Relaxed structures from a DFT study of the reaction GeH2* → Ge* + H2(g) (elimination from an adsorbed fragment; the group's H leaves with one of its own H atoms) bridging neighbouring atoms of two dimers in one row (Si and Si) on otherwise clean Si(001)-2×1

They can include metastable forms and reference structures, such as a clean host or a free molecule. Learned potentials proposed many of the starting structures, and made any amorphous part.

A slab (GeH35Si112, net moment 1 μB), relaxed in r2SCAN+rVV10 with the first 64 atoms held:
148
Lattice="15.3748 0 0 0 15.3748 0 0 0 25" pbc="T T F"
H 1.922 0.789 6
H 5.766 0.789 6
H 9.609 0.789 6
H 13.453 0.789 6
H 1.922 3.055 6
H 5.766 3.055 6
H 9.609 3.055 6
H 13.453 3.055 6
H 1.922 4.633 6
H 5.766 4.633 6
H 9.609 4.633 6
H 13.453 4.633 6
H 1.922 6.899 6
H 5.766 6.899 6
H 9.609 6.899 6
H 13.453 6.899 6
H 1.922 8.476 6
H 5.766 8.476 6
H 9.609 8.476 6
H 13.453 8.476 6
H 1.922 10.742 6
H 5.766 10.742 6
H 9.609 10.742 6
H 13.453 10.742 6
H 1.922 12.32 6
H 5.766 12.32 6
H 9.609 12.32 6
H 13.453 12.32 6
H 1.922 14.586 6
H 5.766 14.586 6
H 9.609 14.586 6
H 13.453 14.586 6
Si 1.922 1.922 6.968
Si 5.766 1.922 6.968
Si 9.609 1.922 6.968
Si 13.453 1.922 6.968
Si 1.922 5.766 6.968
Si 5.766 5.766 6.968
Si 9.609 5.766 6.968
Si 13.453 5.766 6.968
Si 1.922 9.609 6.968
Si 5.766 9.609 6.968
Si 9.609 9.609 6.968
Si 13.453 9.609 6.968
Si 1.922 13.453 6.968
Si 5.766 13.453 6.968
Si 9.609 13.453 6.968
Si 13.453 13.453 6.968
Si 0 1.922 8.327
Si 3.844 1.922 8.327
Si 7.687 1.922 8.327
Si 11.531 1.922 8.327
Si 0 5.766 8.327
Si 3.844 5.766 8.327
Si 7.687 5.766 8.327
Si 11.531 5.766 8.327
Si 0 9.609 8.327
Si 3.844 9.609 8.327
Si 7.687 9.609 8.327
Si 11.531 9.609 8.327
Si 0 13.453 8.327
Si 3.844 13.453 8.327
Si 7.687 13.453 8.327
Si 11.531 13.453 8.327
Si 3.862 -0.001 9.691
Si 15.324 0.003 9.682
Si 3.894 3.843 9.686
Si 7.667 3.845 9.692
Si 11.577 3.849 9.699
Si 15.353 3.843 9.687
Si 3.85 7.682 9.672
Si 7.637 7.689 9.679
Si 11.572 7.684 9.677
Si 15.333 7.684 9.678
Si 3.882 11.538 9.67
Si 7.66 11.531 9.677
Si 11.596 11.532 9.679
Si 15.364 11.533 9.678
Si 7.632 15.372 9.694
Si 11.542 15.371 9.697
Si 9.604 7.669 10.929
Si 9.629 11.541 10.93
Si 1.898 0.003 10.955
Si 1.941 3.843 10.952
Si 9.618 3.85 10.979
Si 1.903 7.686 10.955
Si 1.944 11.535 10.953
Si 9.578 15.365 10.981
Si 13.434 0.012 11.133
Si 5.787 3.836 11.141
Si 13.475 3.844 11.146
Si 5.731 7.672 11.106
Si 13.452 7.674 11.129
Si 13.49 11.536 11.126
Si 5.767 11.557 11.107
Si 5.743 0.002 11.151
Si 9.738 9.603 12.207
Si 1.921 1.924 12.279
Si 9.604 1.919 12.308
Si 1.917 5.764 12.274
Si 9.622 5.787 12.299
Si 1.94 9.612 12.27
Si 9.582 13.423 12.299
Si 1.922 13.455 12.275
Si 5.726 5.769 12.536
Si 5.69 9.613 12.451
Si 13.526 9.607 12.509
Si 13.488 13.461 12.525
Si 5.754 1.923 12.563
Si 13.459 1.923 12.558
Si 13.46 5.762 12.554
Si 5.747 13.449 12.559
Si 7.786 9.61 13.519
Si 11.51 9.605 13.741
Si 0.11 1.819 13.808
Si 7.779 1.817 13.822
Si 3.728 2.03 13.81
Si 11.435 2.033 13.824
Si 3.722 5.652 13.808
Si 11.424 5.706 13.8
Si 7.745 5.804 13.8
Si 0.111 5.868 13.805
Si 0.14 9.504 13.802
Si 3.741 9.719 13.811
Si 3.726 13.354 13.806
Si 11.456 13.43 13.753
Si 7.771 13.514 13.831
Si 0.117 13.563 13.809
Si 2.856 0.005 14.538
Si 0.986 3.843 14.537
Si 2.868 7.686 14.525
Si 0.993 11.536 14.529
Si 10.526 0.028 14.565
Si 8.7 3.819 14.587
Si 8.466 11.48 14.827
Si 8.522 7.768 14.857
Si 10.906 7.692 14.952
Si 10.847 11.503 14.955
Si 10.926 3.874 15.24
Si 8.306 15.357 15.247
Si 0.633 0.004 15.266
Si 3.208 3.842 15.272
Si 0.647 7.686 15.259
Si 3.218 11.538 15.265
H 6.075 9.584 15.956
Ge 7.625 9.613 16.165
H 11.338 7.742 16.379
H 11.302 11.499 16.374

A slab (GeH32Si112), relaxed in r2SCAN+rVV10 with the first 64 atoms held:
145
Lattice="15.3748 0 0 0 15.3748 0 0 0 25" pbc="T T F"
H 1.922 0.789 6
H 5.766 0.789 6
H 9.609 0.789 6
H 13.453 0.789 6
H 1.922 3.055 6
H 5.766 3.055 6
H 9.609 3.055 6
H 13.453 3.055 6
H 1.922 4.633 6
H 5.766 4.633 6
H 9.609 4.633 6
H 13.453 4.633 6
H 1.922 6.899 6
H 5.766 6.899 6
H 9.609 6.899 6
H 13.453 6.899 6
H 1.922 8.476 6
H 5.766 8.476 6
H 9.609 8.476 6
H 13.453 8.476 6
H 1.922 10.742 6
H 5.766 10.742 6
H 9.609 10.742 6
H 13.453 10.742 6
H 1.922 12.32 6
H 5.766 12.32 6
H 9.609 12.32 6
H 13.453 12.32 6
H 1.922 14.586 6
H 5.766 14.586 6
H 9.609 14.586 6
H 13.453 14.586 6
Si 1.922 1.922 6.968
Si 5.766 1.922 6.968
Si 9.609 1.922 6.968
Si 13.453 1.922 6.968
Si 1.922 5.766 6.968
Si 5.766 5.766 6.968
Si 9.609 5.766 6.968
Si 13.453 5.766 6.968
Si 1.922 9.609 6.968
Si 5.766 9.609 6.968
Si 9.609 9.609 6.968
Si 13.453 9.609 6.968
Si 1.922 13.453 6.968
Si 5.766 13.453 6.968
Si 9.609 13.453 6.968
Si 13.453 13.453 6.968
Si 0 1.922 8.327
Si 3.844 1.922 8.327
Si 7.687 1.922 8.327
Si 11.531 1.922 8.327
Si 0 5.766 8.327
Si 3.844 5.766 8.327
Si 7.687 5.766 8.327
Si 11.531 5.766 8.327
Si 0 9.609 8.327
Si 3.844 9.609 8.327
Si 7.687 9.609 8.327
Si 11.531 9.609 8.327
Si 0 13.453 8.327
Si 3.844 13.453 8.327
Si 7.687 13.453 8.327
Si 11.531 13.453 8.327
Si 15.317 0.002 9.677
Si 3.911 3.845 9.686
Si 7.671 3.846 9.69
Si 15.354 3.843 9.686
Si 11.576 3.85 9.699
Si 3.85 7.678 9.669
Si 7.643 7.688 9.684
Si 11.555 7.684 9.684
Si 15.32 7.684 9.675
Si 3.89 11.542 9.662
Si 7.672 11.532 9.68
Si 11.585 11.532 9.686
Si 15.36 11.534 9.679
Si 3.873 15.372 9.694
Si 7.633 15.371 9.692
Si 11.536 15.37 9.697
Si 1.895 0.002 10.938
Si 1.953 3.844 10.939
Si 1.894 7.686 10.939
Si 1.95 11.535 10.937
Si 9.619 3.859 10.981
Si 9.599 7.68 10.959
Si 9.632 11.534 10.957
Si 9.573 15.35 10.982
Si 13.431 0.009 11.13
Si 13.477 3.844 11.145
Si 5.729 7.662 11.098
Si 13.442 7.675 11.128
Si 13.484 11.537 11.128
Si 5.769 11.566 11.093
Si 5.8 3.845 11.151
Si 5.753 15.365 11.162
Si 1.923 1.923 12.267
Si 9.599 1.917 12.283
Si 1.926 5.765 12.267
Si 9.611 5.789 12.325
Si 1.944 9.612 12.259
Si 9.69 9.607 12.263
Si 9.56 13.421 12.325
Si 1.927 13.455 12.265
Si 5.705 9.616 12.41
Si 13.517 9.606 12.51
Si 13.482 13.463 12.529
Si 5.771 1.922 12.561
Si 13.451 1.92 12.554
Si 5.768 5.775 12.559
Si 13.459 5.763 12.554
Si 5.784 13.437 12.58
Si 7.737 9.622 13.553
Si 0.108 1.816 13.803
Si 7.794 1.818 13.825
Si 3.738 2.027 13.803
Si 11.42 2.021 13.807
Si 3.74 5.654 13.8
Si 11.432 5.69 13.809
Si 0.114 5.877 13.804
Si 0.139 9.501 13.792
Si 11.514 9.604 13.754
Si 3.767 9.717 13.786
Si 3.742 13.341 13.8
Si 11.457 13.425 13.77
Si 0.118 13.563 13.805
Si 7.773 5.884 13.869
Si 7.793 13.437 13.897
Si 0.994 3.846 14.537
Si 2.878 7.692 14.527
Si 1.012 11.533 14.529
Si 2.857 15.37 14.537
Si 10.504 0.017 14.556
Si 8.698 3.847 14.57
Si 10.859 7.684 14.886
Si 10.799 11.499 14.914
Si 8.498 7.846 15.027
Si 8.429 11.413 15.012
Si 10.919 3.851 15.228
Si 0.633 0.003 15.263
Si 3.219 3.842 15.263
Si 0.653 7.693 15.259
Si 3.239 11.523 15.255
Si 8.295 15.349 15.251
Ge 7.095 9.599 15.993
